Relaxed structures: amorphous SiO2/HfO2 with an oxide layer of 50% Ho and 50% Tc

Each slab has the added oxide between SiO2 below and HfO2 above. Learned potentials melted, quenched and relaxed it. DFT then relaxed only its middle, for up to 12 steps.

A slab (Hf24Ho4O116Si24Tc4), relaxed in r2SCAN:
172
Lattice="10.5 0 0 0 10.5 0 0 0 31" pbc="T T F"
O 4.976 3.59 5.406
O 7.311 4.863 5.457
O 5.118 6.359 5.466
O 6.064 8.851 5.518
O 5.819 0.955 5.607
O 8.28 0.032 5.739
O 8.697 2.614 5.712
O 0.345 1.408 5.785
O 3.318 1.573 5.884
Si 5.746 4.946 5.922
O 3.46 8.271 6.121
Si 6.719 10.214 6.143
Si 4.845 2.131 6.158
O 9.864 5.05 6.215
Si 5.002 7.804 6.196
Si 9.296 1.217 6.288
Si 8.514 4.124 6.27
Si 1.825 1.175 6.462
O 1.703 10.051 6.468
O 1.164 7.209 6.673
Si 2.095 8.552 6.948
Si 0.31 5.913 7.247
O 5.679 4.941 7.555
O 5.481 2.404 7.668
O 1.847 2.175 7.75
O 7.958 3.794 7.766
O 5.318 7.782 7.796
O 6.62 9.999 7.78
O 9.252 0.925 7.918
O 1.253 4.799 7.979
Si 6.4 3.652 8.239
O 9.771 6.56 8.273
O 2.117 8.838 8.546
Si 1.799 3.466 8.729
Si 5.643 9.071 8.729
O 8.858 8.914 8.947
O 4.357 10.012 9.047
Si 8.585 0.073 9.178
O 3.302 3.76 9.334
O 7.081 0.71 9.645
Si 9.538 7.478 9.576
Si 2.848 9.837 9.607
O 6.551 3.743 9.803
O 2.269 0.795 9.974
O 0.862 2.968 9.968
O 6.042 8.521 10.195
O 8.425 6.831 10.546
O 0.455 7.285 10.451
O 9.05 0.44 10.773
Si 3.475 4.148 10.928
Si 1.648 1.935 10.973
O 2.764 5.626 10.966
O 2.688 9.042 10.98
Si 7.471 0.833 11.232
Si 6.511 3.77 11.393
Si 1.335 6.276 11.448
O 4.948 4.193 11.634
O 2.761 2.897 11.692
Si 6.003 8.721 11.816
O 7.038 2.283 11.856
O 0.852 1.214 12.131
O 7.49 4.888 12.083
O 0.5 5.107 12.095
Si 7.985 6.471 12.066
O 6.71 10.168 12.095
O 6.781 7.471 12.442
Si 2.937 8.617 12.485
O 4.551 8.567 12.575
O 1.882 7.334 12.651
O 9.129 6.697 13.18
O 4.18 0.871 13.436
Si 0.005 1.077 13.515
O 9.804 10.147 13.592
O 2.259 9.48 13.688
O 9.661 2.41 13.788
Ho 10.065 4.588 13.907
Ho 0.05 8.203 14.012
Tc 3.185 0.484 14.714
O 1.249 1.031 14.711
O 6.305 5.924 14.903
O 1.17 3.873 15.203
O 0.401 6.406 15.236
O 7.137 1.714 15.335
O 7.303 8.75 15.5
O 3.617 5.697 15.634
O 3.945 9.816 15.639
O 8.413 4.199 15.672
O 3.268 1.897 15.786
Tc 5.286 5.815 16.224
O 9.939 8.979 16.163
Tc 8.167 2.618 16.29
Hf 1.693 5.501 16.353
O 9.71 1.851 16.541
Hf 1.295 2.225 16.5
Tc 8.338 8.963 16.797
O 5.71 4.427 17.134
O 5.514 7.174 17.223
O 1.519 0.685 17.65
O 1.442 3.915 17.728
O 7.867 10.389 17.676
O 1.981 6.787 17.828
O 7.459 2.746 17.877
O 8.164 7.627 17.881
O 5.097 2.252 19.373
O 5.126 5.558 19.446
O 0.094 9.137 19.409
O 2.687 9.216 19.397
Ho 6.537 0.61 19.549
O 10.415 2.119 19.488
Hf 6.34 3.878 19.546
Ho 6.54 7.245 19.549
Hf 1.444 7.571 19.516
O 5.529 9.182 19.518
Hf 1.485 0.366 19.609
O 0.318 5.693 19.628
O 2.446 2.179 19.659
Hf 1.155 3.743 19.755
O 7.821 5.244 19.86
O 7.54 2.571 20.477
O 8.261 0.134 20.707
O 2.889 7.251 20.887
O 8.242 7.581 20.853
Hf 4.099 9.175 20.935
Hf 3.937 2.135 21.028
O 2.716 4.184 21.014
Hf 9.38 5.819 21.002
Hf 9.27 1.936 21.08
Hf 4.072 5.664 21.131
Hf 9.475 9.125 21.077
O 2.907 0.357 21.216
O 10.294 3.872 21.448
O 0.203 0.377 21.512
O 5.375 0.484 21.473
O 5.367 3.904 21.471
O 0.218 7.43 21.519
O 5.381 7.368 21.519
O 4.219 2.156 23.168
O 9.47 2.152 23.168
O 4.221 5.649 23.163
O 9.469 5.654 23.163
O 4.219 9.165 23.16
O 9.467 9.164 23.159
O 1.494 2.154 23.367
O 6.745 2.151 23.357
O 6.743 5.647 23.364
O 1.491 5.651 23.36
O 1.492 9.156 23.357
O 6.741 9.151 23.36
Hf 5.626 0.401 23.649
Hf 0.379 7.404 23.647
Hf 0.376 0.404 23.652
Hf 0.378 3.901 23.655
Hf 5.626 3.898 23.654
Hf 5.632 7.399 23.65
Hf 8.209 2.149 24.75
Hf 8.214 5.648 24.748
Hf 2.964 5.651 24.746
Hf 2.963 9.156 24.744
Hf 8.214 9.153 24.746
Hf 2.963 2.153 24.754
O 4.252 0.404 25.122
O 9.501 0.401 25.124
O 4.254 3.903 25.127
O 9.502 3.903 25.123
O 4.256 7.405 25.116
O 9.506 7.405 25.116
O 1.81 0.401 25.178
O 7.059 0.401 25.175
O 1.813 3.905 25.181
O 7.062 3.897 25.179
O 1.817 7.404 25.169
O 7.067 7.399 25.175

A slab (Hf24Ho4O116Si24Tc4), relaxed in r2SCAN:
172
Lattice="10.5 0 0 0 10.5 0 0 0 32" pbc="T T F"
O 4.485 0.013 5.393
O 4.401 7.62 5.456
O 4.502 2.638 5.94
O 2.312 8.982 6.033
Si 3.951 9.093 5.992
O 3.802 5.15 6.135
Si 5.057 1.201 6.39
O 6.688 1.162 6.555
Si 4.222 6.594 6.736
O 2.048 3.235 6.767
Si 3.596 3.694 6.784
O 0.42 6.954 7.17
Si 1.615 8.083 7.242
O 8.996 0.065 7.442
O 10.227 4.294 7.393
O 5.656 6.439 7.479
O 4.698 9.013 7.456
O 8.428 6.353 7.668
O 2.917 7.122 7.651
Si 7.608 0.792 7.871
O 4.47 0.941 7.907
Si 0.862 3.185 7.868
Si 9.959 5.845 7.909
O 0.916 9.347 8.043
O 0.477 1.61 8.051
Si 10.395 0.1 8.304
O 4.059 3.789 8.331
Si 6.963 6.134 8.371
Si 5.059 10.08 8.604
O 8.03 2.126 8.743
O 6.933 4.547 8.662
O 6.671 10.283 8.77
O 1.39 3.783 9.294
O 10.215 5.801 9.508
Si 7.205 3.239 9.569
O 6.742 7.05 9.679
Si 4.277 3.108 9.809
O 5.792 2.532 9.882
O 4.244 9.644 9.858
O 9.959 10.406 9.87
O 3.303 1.862 10.238
Si 0.777 4.896 10.345
O 0.685 8.281 10.839
O 8.016 3.559 10.924
O 8.46 8.496 10.918
Si 9.883 9.217 10.968
O 4.233 4.145 11.087
O 1.758 5.918 11.11
Si 7.064 7.704 11.117
Si 4.319 9.136 11.374
O 0.043 4.057 11.501
O 3.328 7.891 11.489
O 5.862 8.69 11.628
Si 2.898 1.287 11.707
Si 1.791 7.435 11.733
O 1.289 1.059 11.765
Si 9.123 3.598 12.092
O 3.712 10.444 12.138
O 7.242 6.508 12.172
O 9.906 9.934 12.475
O 9.421 2.092 12.685
Si 4.201 3.707 12.672
Si 0.037 0.927 12.758
O 3.175 2.439 12.79
O 8.672 4.598 13.269
O 1.448 7.722 13.261
O 3.356 4.936 13.442
O 5.51 3.295 13.461
Si 8.088 6.123 13.502
O 9.192 7.223 13.812
O 0.468 0.649 14.314
Ho 0.041 8.608 14.513
O 5.602 10.264 14.492
O 7.046 6.066 14.741
O 4.435 0.306 14.83
O 1.573 3.289 15.003
Tc 2.415 4.846 15.017
Ho 5.938 1.865 15.073
O 3.583 6.973 15.339
O 1.147 5.915 15.356
Tc 0.662 1.835 15.843
O 7.706 0.544 15.924
O 6.667 3.851 16.218
Si 7.086 5.501 16.234
O 9.813 2.866 16.265
O 3.586 4.392 16.27
O 1.707 8.876 16.273
O 9.099 8.801 16.521
Tc 3.012 7.784 16.716
O 10.388 0.345 16.786
O 2.058 1.458 16.852
O 8.519 5.366 16.965
O 5.167 1.904 17.116
O 5.958 6.108 17.211
Tc 8.416 10.192 17.285
O 4.278 8.668 17.469
Hf 5.073 3.87 17.646
Hf 8.379 3.505 17.783
O 2.451 6.595 17.806
O 6.937 9.566 18.077
O 8.381 1.447 18.214
Hf 1.224 10.429 18.328
O 6.69 3.686 18.909
Ho 5.413 0.784 18.971
O 4.381 5.168 18.999
Ho 5.777 7.559 19.017
O 9.585 9.98 19.05
O 1.268 8.706 19.137
O 9.444 3.665 19.356
O 3.15 0.339 19.509
O 0.791 1.433 19.544
O 4.427 2.662 19.623
O 1.885 3.988 19.652
Hf 2.815 5.9 20.017
O 3.766 7.664 20.027
Hf 9.29 1.269 20.286
O 8.625 7.461 20.273
Hf 2.549 2.147 20.363
O 6.329 6.097 20.436
O 5.488 9.483 20.353
O 0.908 6.464 20.57
Hf 10.304 8.458 20.563
O 7.216 1.114 20.656
Hf 5.54 4.187 20.691
Hf 0.108 4.519 20.712
Hf 3.477 9.184 21.316
O 4.006 5.322 21.525
O 10.112 2.661 21.631
O 9.727 10.325 21.617
Hf 7.739 6.359 21.766
O 1.533 9.07 21.835
Hf 6.508 10.261 21.943
O 7.014 4.18 22.034
O 1.685 4.297 22.135
O 9.509 5.462 22.084
O 2.193 1.486 22.228
O 4.706 2.982 22.296
O 4.566 0.179 22.515
O 7.31 8.547 22.455
O 9.861 7.945 22.737
O 3.991 8.162 22.911
Hf 0.814 2.801 23.272
Hf 3.485 4.527 23.318
Hf 0.383 9.732 23.522
Hf 6.236 2.958 23.635
Hf 0.464 6.342 23.573
O 7.061 0.74 23.745
O 7.022 6.429 23.708
O 2.516 6.11 23.889
Hf 3.42 1.019 24.124
O 0.11 4.444 24.171
Hf 8.282 8.062 24.206
O 0.068 1.276 24.267
O 2.667 2.947 24.297
O 5.301 4.571 24.399
O 2.134 10.074 24.428
O 8.089 3.151 24.462
O 1.048 7.985 24.676
Hf 3.139 8.143 24.68
O 9.224 9.742 24.823
O 5.136 1.762 24.948
O 9.345 6.484 24.912
Hf 8.858 1.4 25.383
Hf 5.943 6.284 25.422
O 4.256 9.876 25.38
Hf 6.176 10.327 25.362
O 6.741 8.355 25.532
Hf 8.982 4.527 25.597
O 4.189 7.016 25.924
O 7.328 5.286 26.396
O 9.58 2.871 26.501
O 7.415 0.708 26.552

A slab (Hf24Ho4O116Si24Tc4), relaxed in r2SCAN:
172
Lattice="10.5 0 0 0 10.5 0 0 0 31" pbc="T T F"
O 0.985 2.749 5.353
O 1.237 5.369 5.48
O 4.037 5.784 5.551
O 2.121 0.061 5.727
O 10.129 0.573 5.728
O 2.299 7.861 5.705
O 9.185 4.072 5.936
O 6.572 4.59 6.039
Si 2.515 6.272 6.028
O 8.583 8.67 6.032
Si 1.067 1.28 6.062
O 7.373 2.01 6.115
Si 0.334 4.105 6.05
O 6.233 7.219 6.099
Si 5.492 5.781 6.365
Si 7.741 3.559 6.567
Si 1.964 9.177 6.602
Si 9.562 9.841 6.641
O 6.373 9.893 6.572
Si 7.108 8.425 6.731
Si 7.122 0.737 7.13
O 0.416 9.106 7.152
O 1.441 1.63 7.631
O 2.531 6.176 7.646
O 8.574 0.166 7.657
O 0.587 4.054 7.651
O 5.068 5.57 7.925
O 2.905 9.26 7.928
O 7.752 3.458 8.222
O 3.155 3.699 8.196
O 7.347 8.009 8.291
O 6.284 1.317 8.387
Si 1.657 3.068 8.367
Si 3.575 5.255 8.48
Si 6.925 2.557 9.287
Si 2.422 9.356 9.479
Si 7.874 8.055 9.821
O 1.551 2.706 9.942
O 0.867 9.09 9.861
O 2.811 0.321 9.971
O 5.959 3.606 10.063
O 3.395 5.544 10.057
O 8.813 6.693 10.114
O 8.875 9.308 10.096
O 3.135 8.073 10.157
O 7.857 1.855 10.413
Si 2.587 1.72 10.743
O 1.024 6.207 10.783
Si 2.606 6.718 10.837
O 4.041 2.309 10.916
O 6.681 8.327 10.875
Si 10.211 9.244 10.975
Si 9.963 6.431 11.243
Si 5.175 3.31 11.483
Si 7.596 1.699 12.017
O 10.078 7.904 11.992
O 10.468 10.467 11.969
O 2.023 1.511 12.232
O 7.227 0.118 12.325
O 4.499 4.46 12.332
O 6.24 2.501 12.414
O 9.4 5.416 12.422
O 3.033 6.913 12.432
Si 6.59 9.071 12.361
O 2.348 9.431 12.38
O 8.848 2.556 12.699
O 4.971 8.95 12.703
Si 1.361 0.171 12.813
O 0.82 3.825 12.894
Si 3.466 8.465 13.075
Si 9.759 3.842 13.219
Ho 2.691 4.604 13.421
O 7.462 8.217 13.386
Ho 8.994 7.09 14.183
O 1.153 0.2 14.375
O 3.434 2.928 14.598
O 3.128 8.444 14.637
O 9.421 4.125 14.77
O 10.49 8.097 15.214
O 4.999 0.754 15.337
O 1.875 5.575 15.267
O 6.114 3.299 15.38
O 7.486 5.938 15.44
Hf 1.541 9.216 15.642
Tc 4.711 2.375 15.651
O 7.841 9.816 15.744
O 4.797 5.618 16.278
O 9.68 1.189 16.659
Ho 9.042 3.339 16.785
Tc 6.402 5.773 16.781
Tc 1.517 5.983 16.915
O 7.337 1.681 17.136
O 10.348 5.646 17.122
O 2.01 7.621 17.1
O 1.764 10.494 17.144
Tc 8.163 0.134 17.161
O 4.123 2.614 17.257
O 6.541 7.206 17.631
O 6.979 4.42 17.808
O 2.512 4.951 17.829
O 0.201 3.074 18.092
O 9.662 9.663 18.051
Hf 0.485 0.874 18.295
O 7.152 9.822 18.35
Ho 3.401 3.332 19.313
O 9.142 1.586 19.539
O 1.073 6.962 19.47
O 1.715 1.899 19.668
O 5.287 2.176 19.685
O 8.538 7.21 19.66
O 5.332 7.718 19.845
Hf 10.261 8.426 19.75
O 8.64 4.271 19.857
O 4.928 4.801 19.92
O 0.881 10.075 20.04
Hf 6.674 3.671 20.054
Hf 7.042 8.617 20.08
Hf 0.006 3.379 20.157
O 1.843 4.402 20.344
O 8.897 9.506 20.835
O 3.561 10.241 21.103
O 6.624 10.321 21.075
Hf 1.495 6.144 21.238
Hf 5.165 6.364 21.214
Hf 1.911 0.752 21.322
Hf 8.523 0.863 21.268
Hf 5.041 1.005 21.295
Hf 8.636 5.952 21.296
O 6.832 5.015 21.509
O 10.314 4.893 21.606
O 10.401 1.99 21.741
O 6.972 2.308 21.668
O 3.312 6.972 21.735
O 10.375 7.475 21.709
O 3.377 2.261 21.75
O 6.965 7.478 21.809
O 1.63 1.001 23.412
O 5.139 1.004 23.41
O 8.64 1.004 23.405
O 1.628 6.253 23.414
O 5.138 6.258 23.41
O 8.635 6.257 23.416
O 1.633 3.525 23.612
O 5.136 3.529 23.602
O 8.634 3.531 23.604
O 1.643 8.778 23.609
O 5.143 8.781 23.6
O 8.646 8.779 23.608
Hf 3.386 2.413 23.897
Hf 6.887 2.413 23.891
Hf 10.382 2.411 23.895
Hf 3.392 7.664 23.895
Hf 6.892 7.664 23.896
Hf 10.392 7.662 23.902
Hf 1.634 4.996 24.997
Hf 5.137 4.998 24.991
Hf 8.634 4.997 24.997
Hf 1.643 10.247 24.997
Hf 5.145 10.246 24.992
Hf 8.645 10.249 24.993
O 3.389 1.038 25.365
O 6.896 1.038 25.361
O 10.386 1.036 25.366
O 3.388 3.849 25.422
O 6.884 3.847 25.42
O 10.38 3.845 25.424
O 3.384 6.288 25.363
O 6.883 6.29 25.369
O 10.386 6.286 25.374
O 3.398 9.097 25.424
O 6.892 9.097 25.422
O 10.397 9.094 25.429

A slab (Hf24Ho4O116Si24Tc4), relaxed in r2SCAN:
172
Lattice="10.5 0 0 0 10.5 0 0 0 31" pbc="T T F"
O 5.09 1.649 5.418
O 2.459 2.173 5.434
O 3.092 10.142 5.401
O 7.808 2.2 5.683
O 2.63 7.328 5.708
Si 3.602 1.123 5.904
O 6.095 4.151 5.945
O 10.441 2.784 5.998
Si 6.279 2.517 6.135
O 2.141 4.635 6.091
O 9.418 0.23 6.162
O 0.182 6.115 6.154
Si 1.507 3.139 6.33
Si 3.26 8.761 6.251
Si 9.194 1.832 6.46
Si 1.749 6.162 6.484
O 4.846 8.746 6.475
O 8.343 5.433 6.591
O 9.32 8.074 6.718
Si 6.777 5.261 6.935
O 6.265 6.781 6.89
O 7.219 9.412 7.013
Si 9.443 6.507 7.09
Si 8.832 9.543 7.114
Si 6.088 8.315 7.381
O 3.617 1.126 7.534
O 6.202 2.205 7.734
O 2.619 8.9 7.729
O 1.699 2.822 7.925
O 8.988 1.961 8.085
O 1.749 6.509 8.091
O 6.53 4.688 8.435
Si 3.077 2.262 8.561
O 9.324 9.931 8.613
O 4.138 3.494 8.662
O 9.465 6.393 8.721
Si 5.746 3.326 8.812
Si 2.61 7.685 8.803
O 5.972 8.357 9.013
O 3.969 6.852 9.117
Si 9.433 0.901 9.298
O 0.447 0.87 9.935
O 0.082 3.564 9.921
O 2.966 1.539 9.976
Si 5.086 7.536 10.075
O 1.939 8.224 10.162
Si 9.124 6.274 10.305
O 6.014 3.478 10.433
O 8.444 1.131 10.54
O 8.012 5.19 10.826
Si 1.732 1.073 10.898
O 5.73 6.307 10.876
O 8.726 7.74 10.861
O 0.023 5.849 11.032
O 4.374 8.678 11.002
Si 6.451 4.864 11.198
Tc 0.591 4.081 11.422
Si 2.794 8.757 11.438
O 2.264 10.271 11.733
O 1.433 2.404 11.815
O 2.22 4.985 11.829
Si 8.117 0.879 12.128
Si 9.035 8.402 12.308
O 8.194 9.761 12.388
O 9.849 3.837 12.543
O 2.765 7.628 12.615
O 6.982 1.712 12.745
O 0.135 8.581 12.703
O 5.97 4.661 12.769
O 9.63 1.335 12.93
Si 2.367 6.117 13.007
O 8.86 7.285 13.531
O 0.963 6.204 13.795
O 3.564 5.455 13.962
Si 10.457 7.514 13.997
Si 5.204 5.094 14.106
Tc 10.117 2.273 14.376
O 1.111 3.152 14.441
O 5.94 6.412 14.708
O 5.869 8.979 14.843
O 8.897 3.221 15.004
O 7.32 0.633 15.17
O 5.124 4.09 15.387
O 0.175 8.08 15.434
O 10.377 1.025 15.538
Tc 6.17 7.752 15.948
Ho 2.741 4.131 16.034
O 4.774 0.65 16.416
O 7.768 7.995 16.392
Tc 6.472 0.803 16.594
O 1.435 5.488 16.896
O 1.539 2.722 17.096
O 4.952 8.146 17.145
O 6.912 2.399 17.247
O 1.92 9.899 17.16
Hf 5.897 4.188 17.357
O 9.128 5.319 17.375
O 6.476 6.023 17.404
Ho 0.593 8.026 17.483
Hf 0.655 0.875 17.554
O 6.968 10.093 17.699
O 4.076 3.866 17.882
Hf 0.227 4.243 17.931
O 9.779 9.962 17.915
O 9.702 2.413 18.266
Ho 3.682 9.573 18.412
Hf 8.148 6.117 18.852
O 9.505 7.603 18.974
O 2.198 7.95 19.054
O 6.853 4.248 19.326
Hf 8.496 9.44 19.349
O 1.623 0.937 19.361
O 1.579 4.182 19.432
O 7.066 7.878 19.444
O 4.603 0.775 19.47
Ho 3.131 2.576 19.537
O 7.527 0.957 19.715
Hf 8.442 2.756 19.844
O 9.497 4.729 19.89
O 4.344 8.704 20.42
O 9.69 10.027 20.763
Hf 2.646 7.71 20.903
Hf 5.936 1.019 20.973
O 4.69 2.856 20.981
O 4.546 6.156 20.988
O 9.931 2.43 21.088
Hf 0.629 4.247 21.149
Hf 5.97 7.778 21.103
Hf 0.687 0.686 21.151
Hf 5.735 4.533 21.174
O 7.145 6.052 21.54
O 6.796 9.642 21.527
O 1.901 2.606 21.557
O 7.14 2.712 21.561
O 1.734 5.996 21.567
O 1.943 9.547 21.579
O 0.642 0.846 23.223
O 5.891 0.841 23.235
O 0.637 4.341 23.224
O 5.887 4.336 23.237
O 0.639 7.843 23.225
O 5.888 7.832 23.237
O 3.171 0.841 23.419
O 8.42 0.839 23.429
O 3.167 4.345 23.421
O 8.414 4.336 23.437
O 3.169 7.843 23.421
O 8.417 7.838 23.432
Hf 2.054 2.592 23.703
Hf 7.303 2.586 23.724
Hf 2.053 6.093 23.705
Hf 7.303 6.087 23.723
Hf 2.054 9.593 23.705
Hf 7.306 9.588 23.719
Hf 4.637 0.839 24.816
Hf 9.895 0.84 24.814
Hf 4.636 4.34 24.818
Hf 9.894 4.337 24.816
Hf 4.636 7.839 24.818
Hf 9.893 7.839 24.815
O 0.69 2.592 25.181
O 3.49 2.591 25.232
O 5.933 2.586 25.196
O 8.747 2.586 25.249
O 0.689 6.09 25.182
O 3.49 6.093 25.237
O 5.933 6.085 25.196
O 8.748 6.09 25.245
O 0.688 9.594 25.18
O 3.489 9.591 25.24
O 5.932 9.589 25.186
O 8.746 9.59 25.245

A slab (Hf24Ho4O116Si24Tc4), relaxed in r2SCAN:
172
Lattice="10.5 0 0 0 10.5 0 0 0 31" pbc="T T F"
O 4.387 8.602 5.389
O 2.157 7.042 5.529
O 7.006 9.18 5.554
O 1.742 9.541 5.607
O 4.971 0.527 5.799
O 9.665 8.575 5.816
Si 2.89 8.423 5.964
Si 5.517 9.542 6.106
O 5.868 2.868 6.243
O 10.315 5.756 6.209
O 10.125 0.453 6.337
O 2.182 4.626 6.268
O 7.888 6.806 6.313
O 8.047 4.34 6.413
Si 8.16 8.385 6.388
Si 0.329 9.527 6.426
Si 1.388 6 6.506
O 3.144 2.26 6.552
Si 4.702 1.822 6.71
O 0.4 2.81 6.727
Si 8.85 5.644 6.877
Si 1.938 3.24 7.031
Si 7.188 3.207 7.135
Si 9.874 1.693 7.308
O 8.286 2.009 7.291
O 3.113 8.473 7.581
O 5.635 9.435 7.719
O 1.496 6.551 8.038
O 8.072 8.752 7.982
O 0.643 9.047 7.964
O 4.987 1.571 8.303
O 8.966 5.626 8.501
Si 1.843 8.073 8.505
O 1.97 3.516 8.616
O 6.578 3.609 8.605
O 10.328 1.296 8.793
Si 6.776 9.222 8.846
O 7.179 0.165 9.364
Si 5.448 2.74 9.361
O 4.31 3.812 9.725
Si 9.332 5.226 10.038
O 2.333 8.293 9.971
O 6.259 8.253 10.005
Si 2.755 3.541 10.054
O 9.667 3.607 10.087
Si 9.86 1.986 10.257
O 0.129 6.073 10.552
O 5.987 2.03 10.713
Si 7.065 0.827 10.805
O 2.805 2.092 10.838
O 8.525 1.442 11.014
O 2.22 4.728 11.001
O 8.146 5.668 11.091
O 0.432 1.544 11.378
Si 2.727 8.558 11.489
Si 5.925 8.625 11.547
Si 1.259 5.841 11.704
O 4.324 8.584 11.799
O 2.183 10.051 11.819
O 6.552 10.131 11.809
Si 1.926 1.171 11.858
O 2.043 7.24 12.18
O 6.645 7.496 12.431
Si 7.998 6.582 12.455
O 9.328 7.443 12.791
O 3.883 4.427 12.967
O 0.64 5.301 13.095
O 5.358 1.543 13.189
O 2.146 1.522 13.427
O 7.963 2.1 13.839
O 7.933 5.679 13.828
Hf 10.053 6.387 14.368
Tc 6.357 1.398 14.503
Tc 4.141 4.466 14.606
O 6.794 10.292 14.633
O 10.432 2.95 14.936
O 5.727 3.704 14.897
Si 9.136 1.988 15.036
O 9.949 0.562 15.086
O 4.31 6.069 15.123
Hf 1.306 1.303 15.204
O 2.815 3.693 15.436
O 9.234 8.065 15.608
O 1.167 6.542 15.707
O 5.108 1.443 15.81
Ho 7.332 5.027 15.868
O 9.403 5.188 15.863
O 8.054 2.243 16.247
O 2.306 10.323 16.367
O 6.979 7.223 16.477
Ho 0.743 4.364 16.634
Ho 2.343 7.936 16.834
O 4.469 8.59 16.8
O 1.226 2.145 17.039
Hf 4.531 0.086 17.163
Tc 8.463 8.132 17.171
O 8.872 9.769 17.565
O 6.164 5.18 17.812
O 3.477 6.292 17.961
O 9.448 7.054 18.021
O 6.213 0.28 18.069
Hf 5.441 7.172 18.057
O 9.592 4.124 18.27
Hf 1.542 0.589 18.357
O 3.536 1.276 18.431
Ho 8.375 1.388 18.374
O 1.359 8.98 18.548
O 1.409 4.912 18.697
O 7.084 8.272 18.689
Si 2.88 5.361 19.207
O 10.418 1.31 19.292
O 4.472 8.655 19.41
O 7.274 2.824 19.527
O 3.908 4.05 19.543
Tc 9.8 5.087 19.732
Hf 6.091 4.502 19.755
Hf 6.223 9.768 19.933
O 8.122 5.303 20.138
O 5.441 6.366 20.084
O 7.855 0.321 20.246
O 2.168 0.567 20.297
O 10.429 6.664 20.286
Hf 3.639 2.012 20.442
O 2.705 6.4 20.442
Hf 0.984 8.39 20.45
O 5.347 0.993 20.797
O 10.404 4.06 20.893
O 10.287 9.691 21.134
Hf 4.208 7.626 21.207
Hf 0.473 1.301 21.372
Hf 7.261 1.906 21.397
O 2.166 2.691 21.552
O 5.915 3.566 21.562
O 2.535 8.749 21.601
O 5.835 8.786 21.634
O 9.215 2.154 21.701
O 0.608 0.124 23.216
O 4.107 0.119 23.217
O 7.602 0.123 23.219
O 0.6 5.373 23.22
O 4.1 5.374 23.222
O 7.602 5.37 23.221
O 0.601 2.848 23.414
O 4.103 2.846 23.407
O 7.599 2.845 23.412
O 0.597 8.097 23.415
O 4.101 8.094 23.418
O 7.605 8.092 23.409
Hf 2.352 3.963 23.7
Hf 5.85 3.965 23.702
Hf 9.349 3.963 23.703
Hf 2.35 9.21 23.7
Hf 5.854 9.211 23.701
Hf 9.351 9.213 23.7
Hf 0.603 1.375 24.801
Hf 4.104 1.375 24.799
Hf 7.6 1.377 24.803
Hf 0.596 6.625 24.806
Hf 4.098 6.625 24.807
Hf 7.601 6.627 24.804
O 2.356 0.079 25.171
O 5.855 0.082 25.174
O 9.355 0.086 25.168
O 2.355 2.521 25.224
O 5.849 2.526 25.23
O 9.349 2.526 25.23
O 2.349 5.329 25.176
O 5.848 5.333 25.177
O 9.349 5.333 25.176
O 2.345 7.771 25.23
O 5.854 7.774 25.228
O 9.347 7.777 25.235
